Relaxed surfaces of CaC8Ta8 (Cmmm)

Miller indices refer to the conventional cell with roughly a = 4.4 Å, b = 24.0 Å, c = 4.4 Å. A slab's termination, or an adsorbate's site, needn't be the most stable one. Unless it was free, the lattice is the bulk crystal's, which may come from another functional.

A (010) slab (8 C, 1 Ca and 8 Ta atoms), relaxed in r2SCAN with the first 4 atoms held:
17
Lattice="4.4281 0 0 0 4.4302 0 0 0 24.4231" pbc="T T F"
C 2.214 0 12.317
C 0 2.215 12.311
Ta 0 0 12.428
Ta 2.214 2.215 12.444
Ca 0 0 7.59
C 0 0 10.063
C 2.214 2.215 10.084
Ta 0 2.215 10.249
Ta 2.214 0 10.251
Ta 2.214 0 14.523
Ta 0 2.215 14.523
C 2.214 2.215 14.65
C 0 0 14.661
Ta 0 0 16.702
Ta 2.214 2.215 16.696
C 2.214 0 16.894
C 0 2.215 16.893

A (010) slab (16 C, 2 Ca and 16 Ta atoms), relaxed in r2SCAN:
34
Lattice="4.4302 0 0 0 8.8563 0 0 0 26.9781" pbc="T T F"
Ca 0 0 7.61
C 0 0 10.043
C 2.215 2.237 10.087
C 0 4.428 10.095
C 2.215 6.619 10.087
Ta 2.215 0 10.212
Ta 0 2.243 10.269
Ta 2.215 4.428 10.285
Ta 0 6.613 10.269
C 2.215 0 12.293
C 0 2.224 12.321
C 2.215 4.428 12.333
C 0 6.633 12.321
Ta 0 0 12.382
Ta 2.215 2.196 12.445
Ta 2.215 6.66 12.445
Ta 0 4.428 12.484
Ta 2.215 0 14.494
Ta 0 2.232 14.533
Ta 0 6.624 14.533
C 0 0 14.645
Ta 2.215 4.428 14.596
C 2.215 2.205 14.657
C 0 4.428 14.685
C 2.215 6.652 14.657
Ta 0 0 16.693
Ta 2.215 2.185 16.709
Ta 2.215 6.672 16.709
Ta 0 4.428 16.766
C 2.215 0 16.883
C 0 2.191 16.891
C 2.215 4.428 16.935
C 0 6.665 16.891
Ca 2.215 4.428 19.368
